Relaxed structures: amorphous Hf86Si8Al6 oxide

A learned potential made each cell by melting and quenching, and DFT then relaxed it at 0 K.

A cell of the glass, with its volume free (Al2Hf29O67Si3), relaxed in r2SCAN+rVV10:
101
Lattice="10.8626 0 0 0 10.8626 0 0 0 10.8626" pbc="T T T"
O 5.104 1.85 0.329
O 10.17 3.351 0.447
O 10.347 6.216 0.5
Hf 0.966 2.113 0.554
O 10.534 0.627 0.793
Hf 6.715 3.146 0.838
Hf 5.583 6.214 0.848
O 9.533 9.139 0.802
O 7.005 10.015 0.762
O 7.852 1.617 1.112
Hf 3.69 3.264 1.151
O 4.576 10.066 1.401
O 7.24 7.549 1.532
Hf 0.224 8.009 1.517
O 2.409 8.143 1.451
O 2.599 1.477 1.748
O 1.629 3.768 1.672
Hf 8.818 0.084 1.812
Hf 10.809 4.753 1.756
O 7.137 4.989 1.836
O 3.843 5.229 1.8
Hf 2.656 10.36 1.828
O 4.853 7.4 2.433
Hf 6.076 9.072 2.44
O 5.296 3.088 2.521
O 0.624 9.769 2.53
O 1.109 6.383 2.632
O 9.737 7.555 3.026
Hf 3.158 6.482 3.16
Hf 8.037 6.296 3.26
O 7.639 10.031 3.341
O 9.44 1.137 3.352
O 9.708 5.002 3.364
O 2.759 9.793 3.815
O 1.551 2.974 4.223
Al 0.998 9.924 4.214
Hf 5.823 3.513 4.35
O 6.824 7.748 4.311
O 5.217 9.854 4.278
Hf 0.026 6.562 4.49
O 7.38 2.355 4.601
O 4.301 5.131 4.635
O 6.842 5.236 4.579
Si 8.806 1.597 4.767
O 3.834 7.628 4.834
O 1.824 5.695 4.91
Si 3.852 9.279 4.96
O 0.73 0.486 5.065
O 0.703 8.441 5.109
Si 0.639 2.066 5.221
O 9.13 6.513 5.338
Hf 7.076 9.686 5.335
O 9.964 2.569 5.378
O 4.395 2.662 5.524
Hf 2.722 3.98 5.528
Hf 5.639 6.606 5.594
O 8.569 0.298 5.74
O 3.078 9.751 6.277
O 6.219 0.208 6.56
O 1.403 2.552 6.577
O 5.55 8.442 6.559
O 8.259 8.974 6.872
Hf 1.547 8.657 7.015
O 7.038 6.361 7.114
Hf 8.883 7.104 7.226
Hf 5.252 1.823 7.303
O 6.153 3.58 7.441
O 0.233 7.014 7.398
O 2.756 4.503 7.528
Hf 7.963 0.152 7.895
O 8.929 1.851 8.049
O 4.871 6.027 8.038
O 3.006 7.734 8.118
O 0.725 9.979 8.088
O 3.571 1.666 8.205
O 8.929 5.151 8.417
Hf 1.948 2.77 8.491
Al 3.166 5.926 8.467
Hf 5.272 8.067 8.558
Hf 6.728 4.986 8.695
O 6.397 1.074 8.923
O 0.414 4.262 8.929
O 6.7 9.35 9.148
Hf 9.516 3.267 9.238
O 9.26 7.579 9.197
O 0.47 1.628 9.438
Hf 0.052 6.25 9.355
O 4.209 9.634 9.473
O 8.958 10.276 9.48
O 2.056 6.205 9.808
O 6.744 6.782 9.909
Hf 0.021 10.306 9.932
O 7.678 3.67 10.005
O 0.639 8.264 10.244
Hf 2.717 8.34 10.282
Hf 5.533 0.019 10.428
O 2.591 2.972 10.367
O 4.401 7.273 10.443
Hf 7.996 8.444 10.467
O 5.289 4.442 10.688
O 1.988 10.325 10.801

A cell of the glass, with its volume free (Al2Hf29O65Si2), relaxed in r2SCAN+rVV10:
98
Lattice="10.6891 0 0 0 10.6891 0 0 0 10.6891" pbc="T T T"
O 2.257 2.999 0.124
O 9.094 6.097 0.135
O 7.817 8.357 0.133
O 10.144 9.347 0.244
O 5.504 9.634 0.168
O 0.494 1.224 0.489
Hf 6.206 3.021 0.616
O 8.31 1.019 0.712
O 10.246 3.544 0.796
Hf 3.254 4.63 0.787
O 2.923 0.48 1.011
O 2.066 8.254 0.957
O 1.544 5.518 1.418
Hf 7.406 6.578 1.352
Hf 8.542 9.852 1.412
Hf 1.081 10.058 1.388
Hf 4.851 0.156 1.486
Hf 10.252 5.365 1.642
O 6.298 4.707 1.908
Hf 1.085 2.73 1.953
O 5.729 1.868 2.211
O 3.823 5.899 2.433
O 3.048 3.313 2.487
O 6.022 7.238 2.56
O 6.878 10.355 2.604
O 0.123 7.116 2.734
Hf 2.145 7.053 2.741
O 10.06 10.074 2.743
O 8.585 5.568 2.787
O 8.241 8.194 2.793
O 4.59 9.217 2.879
O 1.056 1.162 3.114
O 0.11 4.084 3.262
O 2.016 9.235 3.256
O 8.462 2.603 3.571
Hf 5.499 5.595 3.59
O 3.682 0.646 3.671
Hf 7.111 1.238 3.917
Si 3.425 9.765 3.874
Hf 6.512 8.755 3.971
Hf 3.829 2.54 4.152
Hf 9.67 7.734 4.289
Hf 9.174 4.201 4.462
Hf 0.027 0.223 4.596
O 5.834 2.57 4.605
O 2.056 6.325 4.631
O 4.354 4.56 4.972
O 7.049 4.841 5.118
O 5.672 7.135 5.064
O 2.25 3.148 5.18
O 0.086 9.059 5.204
O 6.516 10.437 5.216
O 8.915 0.652 5.341
O 3.7 9.227 5.331
O 9.36 6.095 5.406
O 7.969 8.27 5.387
Hf 2.632 5.064 5.995
O 1.345 0.827 6.15
O 9.869 3.301 6.173
Hf 7.414 6.551 6.335
O 4.096 1.925 6.395
Hf 5.811 3.547 6.416
Al 2.374 2.216 6.764
Hf 4.191 8.313 6.991
Hf 7.947 0.156 7.122
O 3.393 6.465 7.208
O 6.49 1.814 7.255
O 1.496 3.774 7.383
Si 10.643 3.227 7.6
O 4.296 4.166 7.579
O 5.921 7.252 7.625
O 6.855 4.815 7.711
O 2.396 8.926 7.721
O 9.984 9.773 7.821
Hf 1.122 10.444 7.878
O 5.174 9.943 7.964
O 8.602 6.812 8.076
Hf 4.845 1.139 8.258
O 0.249 1.811 8.446
O 7.659 9.284 8.36
O 2.77 1.341 8.473
O 8.496 1.239 8.61
O 9.78 4.011 8.722
Hf 4.726 5.727 8.825
O 0.468 7.418 9.095
Hf 8.217 5.172 9.186
O 4.256 7.852 9.207
Hf 9.45 8.374 9.208
Hf 6.202 8.474 9.454
Hf 2.253 7.928 9.667
O 1.657 10.141 9.841
O 2.99 5.923 9.929
Hf 9.445 2.094 10.139
O 6.467 6.342 10.088
Al 2.135 1.298 10.229
O 5.215 1.541 10.231
O 7.812 3.482 10.302
O 4.904 4.224 10.343

A cell of the glass, with its volume free (Al2Hf29O67Si3), relaxed in r2SCAN+rVV10:
101
Lattice="10.762 0 0 0 10.762 0 0 0 10.762" pbc="T T T"
O 10.609 10.419 0.366
O 10.601 2.317 0.486
O 4.007 4.604 0.526
O 3.194 10.691 0.52
O 1.158 4.577 0.66
O 9.052 4.574 0.775
Hf 3.888 8.7 0.87
Hf 6.119 0.28 1.011
O 6.289 4.245 0.988
Hf 10.336 6.089 0.989
O 5.864 7.596 1.176
O 3.076 7.021 1.474
O 10.372 8.075 1.503
O 7.983 0.841 1.645
O 4.939 1.607 1.984
O 2.725 2.704 2.123
Hf 4.587 3.626 2.2
Hf 0.362 9.827 2.24
Hf 0.695 3.064 2.308
O 4.968 9.936 2.271
Hf 3.155 0.671 2.413
Hf 7.873 4.351 2.445
O 7.993 6.393 2.364
O 2.385 9.397 2.511
O 1.085 0.947 2.609
Si 6.589 7.208 2.62
O 10.722 5.322 2.849
O 9.332 2.635 2.911
O 6.378 3.196 3.142
Si 8.629 1.17 3.166
O 5.6 6.042 3.242
O 6.842 8.607 3.406
O 9.576 10.566 3.502
O 0.558 8.544 3.94
O 3.856 4.282 3.991
Al 5.44 9.58 3.962
O 1.15 3.27 4.241
O 3.743 10.606 4.292
O 7.616 1.236 4.44
Hf 0.428 6.414 4.412
O 4.495 8.18 4.546
O 7.869 4.532 4.58
O 2.409 6.837 4.56
Hf 2.543 8.925 4.671
Hf 4.383 6.078 4.892
Hf 6.277 3.166 5.135
O 9.504 7.394 5.064
O 4.593 2.085 5.24
Hf 9.95 9.39 5.299
Hf 2.678 3.074 5.377
O 6.481 6.906 5.649
O 5.859 10.306 5.651
O 10.413 5.198 5.787
Hf 8.246 5.992 5.829
Al 4.187 0.469 6.076
O 2.48 1.173 6.077
O 1.097 9.661 6.093
O 9.807 0.557 6.194
O 5.337 4.607 6.216
O 8.179 9.258 6.229
O 2.758 4.829 6.357
Hf 7.809 0.42 6.461
Hf 5.613 8.399 6.629
O 3.61 9.402 6.658
O 7.112 2.39 6.755
O 4.225 6.91 6.945
Hf 0.829 0.888 7.197
O 1.157 2.963 7.245
O 1.271 7.017 7.171
Hf 0.864 5.079 7.369
O 8.147 5.326 7.632
O 4.854 1.01 7.772
Hf 4.176 5.157 7.863
Hf 2.031 8.681 7.992
O 6.474 8.269 8.327
O 2.162 10.727 8.448
O 7.874 0.619 8.506
O 0.11 9.198 8.471
Hf 6.48 2.154 8.662
O 10.615 1.513 8.898
O 2.351 4.833 8.888
O 10.443 4.604 8.981
O 5.487 3.964 9.066
Hf 3.683 0.716 9.478
Hf 8.461 4.856 9.514
O 4.476 6.195 9.63
O 8.099 2.839 9.742
Hf 0.961 3.143 9.745
O 2.749 2.339 9.769
O 2.925 8.26 9.79
O 6.791 5.909 10.063
Hf 9.264 1.026 10.237
O 8.935 6.958 10.198
Hf 6.955 8.017 10.171
Hf 10.152 8.627 10.19
O 5.555 1.421 10.275
O 0.733 6.935 10.293
O 8.291 9.572 10.413
Si 5.447 4.989 10.457
O 5.48 9.565 10.481
Hf 2.579 6.08 10.596
